Relaxed structures from a DFT study of the CsCl-type NiAl(110) / 4 atomic planes of Mo2N (fcc metal with ordered N in half of its octahedral holes)(001) / CsCl-type NiAl(110) junction

They can include metastable forms and reference structures, such as a clean host or a free molecule. Learned potentials proposed many of the starting structures, and made any amorphous part.

The stack (30 Al, 16 Mo, 8 N and 30 Ni atoms), relaxed in r2SCAN under constraints:
84
Lattice="4.1182 0 0 0 8.5639 0 0 0 40" pbc="T T F"
Ni 2.059 0 6.5
Al 0 1.427 6.5
Ni 2.059 2.855 6.5
Al 0 4.282 6.5
Ni 2.059 5.709 6.5
Al 0 7.137 6.5
Ni 0 0 8.522
Al 2.059 1.427 8.522
Ni 0 2.855 8.522
Al 2.059 4.282 8.522
Ni 0 5.709 8.522
Al 2.059 7.137 8.522
Al 0.013 1.457 10.527
Ni 2.071 2.902 10.54
Al 0.011 4.281 10.548
Ni 2.071 5.66 10.54
Al 0.012 7.105 10.526
Ni 2.073 8.562 10.548
Ni 0.027 8.559 12.449
Al 2.083 1.503 12.51
Al 2.082 7.056 12.512
Ni 0.023 2.94 12.584
Ni 0.022 5.623 12.584
Al 2.083 4.28 12.75
Ni 2.087 8.561 14.305
Al 0.028 1.326 14.458
Al 0.03 7.233 14.465
Ni 2.088 2.626 14.79
Al 0.036 4.278 14.8
Ni 2.092 5.931 14.795
N 2.112 2.134 16.812
N 2.11 6.409 16.821
Mo 2.119 8.556 16.841
Mo 2.113 4.272 16.878
Mo 0.055 2.227 16.965
Mo 0.052 6.314 16.964
Mo 0.056 8.551 18.624
Mo 0.054 4.269 18.743
Mo 2.113 2.066 18.914
Mo 2.114 6.47 18.921
N 2.114 4.268 18.975
N 2.115 8.551 19.047
N 0.057 4.267 20.845
N 0.057 8.55 20.774
Mo 0.058 2.065 20.905
Mo 0.059 6.469 20.902
Mo 2.116 4.27 21.078
Mo 2.116 8.549 21.197
Mo 2.119 2.223 22.856
Mo 0.058 4.265 22.942
Mo 2.116 6.31 22.856
N 0.061 2.131 23.007
N 0.058 6.406 23.001
Mo 0.054 8.555 22.98
Ni 0.075 2.606 25.029
Al 2.131 4.26 25.021
Ni 0.077 5.91 25.028
Al 2.135 1.3 25.355
Al 2.136 7.207 25.363
Ni 0.078 8.537 25.515
Al 0.079 4.255 27.071
Ni 2.14 2.913 27.233
Ni 2.139 5.595 27.238
Al 0.079 1.478 27.309
Al 0.079 7.031 27.31
Ni 2.135 8.538 27.371
Al 2.144 1.43 29.293
Ni 0.085 2.874 29.281
Al 2.145 4.253 29.272
Ni 0.085 5.633 29.281
Al 2.143 7.078 29.293
Ni 0.083 8.536 29.272
Al 0.09 1.398 31.298
Ni 2.149 2.825 31.298
Al 0.09 4.253 31.298
Ni 2.149 5.68 31.298
Al 0.09 7.107 31.298
Ni 2.149 8.534 31.298
Al 2.149 1.398 33.32
Ni 0.09 2.825 33.32
Al 2.149 4.253 33.32
Ni 0.09 5.68 33.32
Al 2.149 7.107 33.32
Ni 0.09 8.534 33.32

The stack (30 Al, 16 Mo, 8 N and 30 Ni atoms), relaxed in r2SCAN under constraints:
84
Lattice="4.1182 0 0 0 8.5639 0 0 0 40" pbc="T T F"
Ni 2.059 0 6.5
Al 0 1.427 6.5
Ni 2.059 2.855 6.5
Al 0 4.282 6.5
Ni 2.059 5.709 6.5
Al 0 7.137 6.5
Ni 0 0 8.522
Al 2.059 1.427 8.522
Ni 0 2.855 8.522
Al 2.059 4.282 8.522
Ni 0 5.709 8.522
Al 2.059 7.137 8.522
Al 0.008 1.398 10.526
Ni 2.068 2.857 10.549
Al 0.009 4.315 10.528
Ni 2.066 5.758 10.54
Al 0.007 7.137 10.548
Ni 2.067 8.515 10.54
Ni 0.018 2.857 12.448
Al 2.075 1.35 12.511
Al 2.076 4.362 12.511
Ni 0.015 5.8 12.589
Ni 0.015 8.481 12.581
Al 2.075 7.14 12.753
Ni 2.086 2.854 14.305
Al 0.026 1.527 14.46
Al 0.026 4.185 14.459
Ni 2.087 0.228 14.794
Ni 2.087 5.485 14.79
Al 0.023 7.143 14.806
N 2.084 0.722 16.835
Mo 2.084 2.87 16.84
N 2.086 5.001 16.802
Mo 2.085 7.148 16.877
Mo 0.025 0.635 16.965
Mo 0.027 5.08 16.975
Mo 0.025 2.827 18.631
Mo 0.025 7.124 18.709
Mo 2.086 0.825 18.935
Mo 2.084 5.017 18.909
N 2.084 2.919 19.029
N 2.084 7.192 18.98
N 0.026 2.903 20.791
N 0.025 7.187 20.808
Mo 0.025 0.776 20.919
Mo 0.024 5.017 20.968
Mo 2.085 7.319 21.097
Mo 2.085 2.967 21.156
Mo 2.084 0.789 22.946
Mo 0.028 3.091 22.925
Mo 2.082 5.164 22.881
Mo 0.026 7.288 22.897
N 0.024 0.891 22.974
N 0.023 5.188 23.046
Ni 2.073 6.918 25.016
Ni 2.074 3.731 25.149
Al 0.016 5.308 25.122
Al 0.013 8.24 25.393
Ni 2.072 1.037 25.514
Al 0.014 2.415 25.481
Al 2.074 5.33 27.149
Ni 0.013 3.99 27.301
Ni 0.014 6.691 27.298
Al 2.075 8.104 27.34
Ni 0.018 1.006 27.404
Al 2.076 2.524 27.376
Ni 2.083 1.03 29.331
Al 0.024 2.489 29.347
Ni 2.083 3.938 29.345
Al 0.026 5.325 29.337
Ni 2.084 6.71 29.341
Al 0.025 8.148 29.355
Ni 0.035 1.04 31.359
Al 2.094 2.467 31.359
Ni 0.035 3.894 31.359
Al 2.094 5.322 31.359
Ni 0.035 6.749 31.359
Al 2.094 8.176 31.359
Ni 2.094 1.04 33.382
Al 0.035 2.467 33.382
Ni 2.094 3.894 33.382
Al 0.035 5.322 33.382
Ni 2.094 6.749 33.382
Al 0.035 8.176 33.382

The stack (30 Al, 16 Mo, 8 N and 30 Ni atoms), relaxed in r2SCAN under constraints:
84
Lattice="4.1182 0 0 0 8.5639 0 0 0 40" pbc="T T F"
Ni 2.059 0 6.5
Al 0 1.427 6.5
Ni 2.059 2.855 6.5
Al 0 4.282 6.5
Ni 2.059 5.709 6.5
Al 0 7.137 6.5
Ni 0 0 8.522
Al 2.059 1.427 8.522
Ni 0 2.855 8.522
Al 2.059 4.282 8.522
Ni 0 5.709 8.522
Al 2.059 7.137 8.522
Ni 2.052 0.05 10.54
Al 4.112 1.43 10.548
Ni 2.051 2.807 10.541
Al 4.109 4.253 10.527
Ni 2.05 5.711 10.549
Al 4.11 7.169 10.528
Ni 4.099 5.71 12.448
Al 2.043 4.206 12.512
Al 2.044 7.218 12.511
Ni 4.105 0.094 12.585
Ni 4.104 2.773 12.584
Al 2.044 1.431 12.755
Ni 2.038 5.71 14.306
Al 4.099 4.387 14.464
Al 4.098 7.044 14.455
Al 4.098 1.431 14.806
Ni 2.039 3.088 14.797
Ni 2.036 8.338 14.793
N 2.035 3.569 16.828
Mo 2.034 5.71 16.84
N 2.037 7.847 16.81
Mo 2.036 1.435 16.876
Mo 4.093 3.485 16.965
Mo 4.096 7.931 16.974
Mo 4.094 5.677 18.63
Mo 4.094 1.409 18.708
Mo 2.036 3.679 18.93
Mo 2.035 7.872 18.914
N 2.036 1.483 18.98
N 2.035 5.773 19.028
N 4.096 1.477 20.808
N 4.096 5.755 20.79
Mo 4.095 3.629 20.92
Mo 4.096 7.869 20.967
Mo 2.037 1.609 21.096
Mo 2.037 5.822 21.155
Mo 4.096 1.579 22.897
Mo 2.036 3.645 22.946
Mo 4.096 5.945 22.925
Mo 2.036 8.02 22.882
N 4.094 3.746 22.974
N 4.096 8.042 23.047
Ni 2.036 1.211 25.016
Ni 2.036 6.584 25.147
Al 4.094 8.163 25.122
Al 4.094 2.531 25.395
Ni 2.036 3.893 25.514
Al 4.094 5.271 25.482
Al 2.035 8.187 27.148
Ni 4.094 0.982 27.299
Al 2.034 2.397 27.341
Ni 4.094 6.846 27.301
Ni 4.094 3.864 27.405
Al 2.034 5.381 27.376
Ni 2.029 1.003 29.342
Ni 2.03 3.887 29.332
Al 4.089 5.345 29.347
Ni 2.028 6.795 29.345
Al 4.087 8.181 29.337
Al 4.088 2.441 29.356
Ni 4.084 1.042 31.36
Al 2.025 2.469 31.36
Ni 4.084 3.897 31.36
Al 2.025 5.324 31.36
Ni 4.084 6.751 31.36
Al 2.025 8.178 31.36
Ni 2.025 1.042 33.382
Al 4.084 2.469 33.382
Ni 2.025 3.897 33.382
Al 4.084 5.324 33.382
Ni 2.025 6.751 33.382
Al 4.084 8.178 33.382

The stack (30 Al, 16 Mo, 8 N and 30 Ni atoms), relaxed in r2SCAN under constraints:
84
Lattice="4.1182 0 0 0 8.5639 0 0 0 40" pbc="T T F"
Al 4.089 1.422 6.5
Ni 2.03 2.849 6.5
Al 4.089 4.276 6.5
Ni 2.03 5.704 6.5
Al 4.089 7.131 6.5
Ni 2.03 8.558 6.5
Al 2.03 1.422 8.522
Ni 4.089 2.849 8.522
Al 2.03 4.276 8.522
Ni 4.089 5.704 8.522
Al 2.03 7.131 8.522
Ni 4.089 8.558 8.522
Al 4.105 1.446 10.531
Ni 2.045 2.891 10.539
Al 4.103 4.276 10.545
Ni 2.046 5.662 10.539
Al 4.105 7.105 10.53
Ni 2.048 8.557 10.551
Al 2.059 1.487 12.523
Al 2.058 7.064 12.526
Ni 4.113 8.555 12.476
Ni 0.005 2.926 12.583
Ni 0.005 5.629 12.582
Al 2.062 4.276 12.736
Al 0.003 1.363 14.44
Al 0.003 7.189 14.447
Ni 2.062 8.557 14.366
Ni 2.059 2.682 14.798
Al 4.115 4.274 14.751
Ni 2.058 5.87 14.808
N 4.094 4.265 16.825
Mo 2.028 8.539 16.949
N 4.085 8.546 16.924
Mo 4.083 2.175 16.97
Mo 2.034 4.263 17.016
Mo 4.083 6.355 16.972
Mo 2.027 2.072 18.745
Mo 2.026 6.455 18.748
Mo 4.089 4.254 18.914
Mo 4.088 8.537 18.977
N 4.087 2.116 19.083
N 4.087 6.395 19.084
N 2.028 2.118 20.875
N 2.028 6.397 20.876
Mo 2.026 4.257 21.045
Mo 2.027 8.54 20.982
Mo 4.088 2.058 21.213
Mo 4.088 6.441 21.213
Mo 4.082 4.252 22.943
Mo 2.032 2.16 22.988
Mo 2.031 6.34 22.989
N 2.029 8.533 23.035
Mo 4.087 8.534 23.011
N 2.022 4.25 23.134
Ni 4.061 2.656 25.155
Al 2.005 4.25 25.208
Ni 4.06 5.845 25.155
Al 1.999 1.337 25.515
Al 1.999 7.163 25.515
Ni 4.057 8.532 25.593
Al 4.057 4.25 27.222
Al 4.061 1.462 27.435
Ni 1.995 2.899 27.376
Ni 1.996 5.601 27.377
Al 4.061 7.039 27.435
Ni 2.005 8.532 27.483
Al 2.015 1.421 29.429
Ni 4.075 2.865 29.42
Al 2.018 4.25 29.414
Ni 4.076 5.636 29.42
Al 2.015 7.08 29.429
Ni 4.073 8.532 29.408
Al 4.091 1.396 31.437
Ni 2.032 2.823 31.437
Al 4.091 4.25 31.437
Ni 2.032 5.678 31.437
Al 4.091 7.105 31.437
Ni 2.032 8.532 31.437
Al 2.032 1.396 33.459
Ni 4.091 2.823 33.459
Al 2.032 4.25 33.459
Ni 4.091 5.678 33.459
Al 2.032 7.105 33.459
Ni 4.091 8.532 33.459

The stack (29 Al, 16 Mo, 8 N and 29 Ni atoms), relaxed in r2SCAN under constraints:
82
Lattice="4.1182 0 0 0 8.5639 0 0 0 40" pbc="T T F"
Ni 2.059 0 6.5
Al 0 1.427 6.5
Ni 2.059 2.855 6.5
Al 0 4.282 6.5
Ni 2.059 5.709 6.5
Al 0 7.137 6.5
Ni 0 0 8.522
Al 2.059 1.427 8.522
Ni 0 2.855 8.522
Al 2.059 4.282 8.522
Ni 0 5.709 8.522
Al 2.059 7.137 8.522
Ni 2.055 0.054 10.537
Ni 2.055 2.833 10.542
Al 4.113 4.234 10.53
Ni 2.053 5.681 10.508
Al 4.113 7.182 10.493
Al 4.113 1.435 10.631
Ni 4.109 5.72 12.361
Al 2.05 7.077 12.483
Al 2.049 1.448 12.638
Al 2.049 4.323 12.579
Ni 4.107 8.46 12.629
Ni 4.107 2.943 12.726
Al 4.107 4.778 14.507
Ni 2.045 8.354 14.451
Al 4.106 1.29 14.605
Ni 2.049 3.051 14.641
N 2.046 7.394 16.146
Mo 4.106 7.396 16.392
Mo 2.046 5.315 16.452
Mo 2.047 1.066 16.56
Mo 4.106 3.128 16.583
N 2.047 3.16 16.616
Mo 4.106 0.946 18.323
Mo 4.106 5.361 18.256
Mo 2.047 7.405 18.32
N 2.047 5.24 18.527
N 2.047 0.933 18.66
Mo 2.048 3.069 18.676
N 4.107 0.94 20.434
N 4.106 5.261 20.373
Mo 4.107 7.399 20.425
Mo 4.106 3.091 20.523
Mo 2.048 5.237 20.652
Mo 2.049 0.987 20.806
Mo 2.049 3.194 22.434
Mo 2.045 7.299 22.426
Mo 4.106 5.24 22.494
N 4.104 7.398 22.513
Mo 4.114 1.052 22.612
N 4.106 3.131 22.656
Ni 4.084 3.582 24.633
Al 2.036 5.254 24.599
Ni 4.093 6.864 24.598
Al 2.028 2.26 24.939
Al 2.031 8.162 24.942
Ni 4.087 0.935 25.105
Al 4.091 5.226 26.656
Ni 2.032 3.882 26.8
Ni 2.031 6.563 26.833
Al 4.091 2.443 26.897
Al 4.09 7.991 26.894
Ni 2.033 0.933 26.954
Ni 4.089 0.938 28.856
Al 2.03 2.397 28.875
Ni 4.089 3.84 28.866
Al 2.029 5.215 28.856
Ni 4.089 6.597 28.866
Al 2.03 8.044 28.88
Ni 2.028 0.937 30.883
Al 4.087 2.364 30.883
Ni 2.028 3.792 30.883
Al 4.087 5.219 30.883
Ni 2.028 6.646 30.883
Al 4.087 8.074 30.883
Ni 4.087 0.937 32.906
Al 2.028 2.364 32.906
Ni 4.087 3.792 32.906
Al 2.028 5.219 32.906
Ni 4.087 6.646 32.906
Al 2.028 8.074 32.906

The stack (29 Al, 16 Mo, 8 N and 29 Ni atoms), relaxed in r2SCAN under constraints:
82
Lattice="4.1182 0 0 0 8.5639 0 0 0 40" pbc="T T F"
Ni 2.059 0 6.5
Al 0 1.427 6.5
Ni 2.059 2.855 6.5
Al 0 4.282 6.5
Ni 2.059 5.709 6.5
Al 0 7.137 6.5
Ni 0 0 8.522
Al 2.059 1.427 8.522
Ni 0 2.855 8.522
Al 2.059 4.282 8.522
Ni 0 5.709 8.522
Al 2.059 7.137 8.522
Al 0.009 1.474 10.492
Ni 2.067 2.907 10.538
Ni 2.065 5.681 10.541
Al 0.008 7.083 10.527
Ni 2.071 8.536 10.505
Al 0.008 4.287 10.635
Ni 0.016 0.006 12.352
Al 2.074 1.36 12.483
Ni 0.017 2.744 12.633
Al 2.074 4.299 12.645
Al 2.075 7.174 12.573
Ni 0.017 5.799 12.731
Ni 2.072 2.629 14.451
Al 0.018 7.648 14.505
Al 0.017 4.143 14.604
Ni 2.078 5.915 14.636
N 2.077 1.694 16.161
Mo 0.018 1.698 16.404
Mo 2.076 8.171 16.455
Mo 2.078 3.919 16.552
Mo 0.018 5.992 16.587
N 2.077 6.015 16.605
Mo 0.018 8.209 18.249
Mo 2.077 1.663 18.332
Mo 0.018 3.846 18.307
N 2.077 8.075 18.538
N 2.077 3.753 18.644
Mo 2.077 5.891 18.666
N 0.017 3.783 20.429
N 0.015 8.099 20.361
Mo 0.017 5.95 20.496
Mo 0.016 1.666 20.571
Mo 2.075 7.955 20.685
Mo 2.075 3.715 20.776
Mo 2.075 1.526 22.485
Mo 2.076 5.912 22.529
Mo 0.015 7.951 22.474
Mo 0.016 3.577 22.554
N 0.018 5.789 22.552
N 0.016 1.48 22.653
Ni 2.074 8.294 24.603
Al 0.017 1.336 24.725
Ni 2.075 2.91 24.764
Al 0.016 6.967 24.97
Al 0.016 4.227 25.102
Ni 2.074 5.605 25.097
Al 2.076 1.31 26.75
Ni 0.016 2.647 26.906
Al 2.076 7.102 26.928
Ni 0.016 8.51 26.896
Al 2.077 4.125 26.977
Ni 0.017 5.651 27.001
Al 0.027 1.317 28.936
Ni 2.086 2.706 28.943
Al 0.024 4.157 28.943
Ni 2.083 5.617 28.931
Ni 2.085 8.494 28.938
Al 0.025 7.06 28.955
Al 2.091 1.322 30.957
Ni 0.032 2.749 30.957
Al 2.091 4.177 30.957
Ni 0.032 5.604 30.957
Al 2.091 7.031 30.957
Ni 0.032 8.459 30.957
Al 0.032 1.322 32.979
Ni 2.091 2.749 32.979
Al 0.032 4.177 32.979
Ni 2.091 5.604 32.979
Al 0.032 7.031 32.979
Ni 2.091 8.459 32.979

One of the parted halves (15 Al, 16 Mo, 8 N and 15 Ni atoms), relaxed in r2SCAN with the first 12 atoms held:
54
Lattice="4.1182 0 0 0 8.5639 0 0 0 40" pbc="T T F"
Al 4.089 1.422 6.5
Ni 2.03 2.849 6.5
Al 4.089 4.276 6.5
Ni 2.03 5.704 6.5
Al 4.089 7.131 6.5
Ni 2.03 8.558 6.5
Al 2.03 1.422 8.522
Ni 4.089 2.849 8.522
Al 2.03 4.276 8.522
Ni 4.089 5.704 8.522
Al 2.03 7.131 8.522
Ni 4.089 8.558 8.522
Al 4.089 1.447 10.53
Ni 2.029 2.89 10.538
Al 4.089 4.276 10.546
Ni 2.03 5.662 10.538
Al 4.089 7.106 10.53
Ni 2.03 8.559 10.55
Al 2.029 1.487 12.522
Al 2.029 7.066 12.521
Ni 4.089 8.559 12.476
Ni 4.088 2.924 12.587
Ni 4.088 5.627 12.586
Al 2.029 4.276 12.73
Al 4.088 1.363 14.445
Al 4.088 7.19 14.443
Ni 2.029 8.558 14.36
Ni 2.03 2.689 14.788
Al 4.089 4.277 14.753
Ni 2.029 5.866 14.787
N 4.088 4.28 16.821
N 4.089 8.562 16.907
Mo 2.03 -0.001 16.955
Mo 4.09 2.184 16.975
Mo 2.03 4.281 17.022
Mo 4.089 6.376 16.974
Mo 2.03 2.099 18.743
Mo 2.03 6.458 18.741
Mo 4.089 0.001 18.95
Mo 4.089 4.284 18.905
N 4.089 2.14 19.086
N 4.089 6.428 19.087
N 2.03 2.148 20.919
N 2.03 6.419 20.918
Mo 2.03 0.001 21.074
Mo 2.03 4.283 21.076
Mo 4.089 2.117 21.233
Mo 4.089 6.455 21.233
Mo 4.089 0.002 22.873
Mo 4.089 4.284 22.853
Mo 2.03 2.15 22.955
Mo 2.03 6.414 22.954
N 2.03 0.001 23.285
N 2.03 4.282 23.29

One of the parted halves (15 Al and 15 Ni atoms), relaxed in r2SCAN with the first 12 atoms held:
30
Lattice="4.1182 0 0 0 8.5639 0 0 0 40" pbc="T T F"
Al 4.091 1.396 31.437
Ni 2.032 2.823 31.437
Al 4.091 4.25 31.437
Ni 2.032 5.678 31.437
Al 4.091 7.105 31.437
Ni 2.032 8.532 31.437
Al 2.032 1.396 33.459
Ni 4.091 2.823 33.459
Al 2.032 4.25 33.459
Ni 4.091 5.678 33.459
Al 2.032 7.105 33.459
Ni 4.091 8.532 33.459
Al 2.038 1.396 25.31
Al 2.038 4.251 25.309
Al 2.038 7.105 25.308
Ni 4.097 2.823 25.473
Ni 4.095 5.678 25.472
Ni 4.097 8.532 25.474
Al 4.101 1.395 27.39
Ni 2.044 2.822 27.416
Al 4.102 4.25 27.389
Ni 2.044 5.677 27.414
Al 4.101 7.104 27.389
Ni 2.044 8.532 27.415
Al 2.038 1.396 29.422
Ni 4.096 2.823 29.413
Al 2.038 4.25 29.421
Ni 4.1 5.678 29.413
Al 2.04 7.105 29.421
Ni 4.1 8.531 29.414
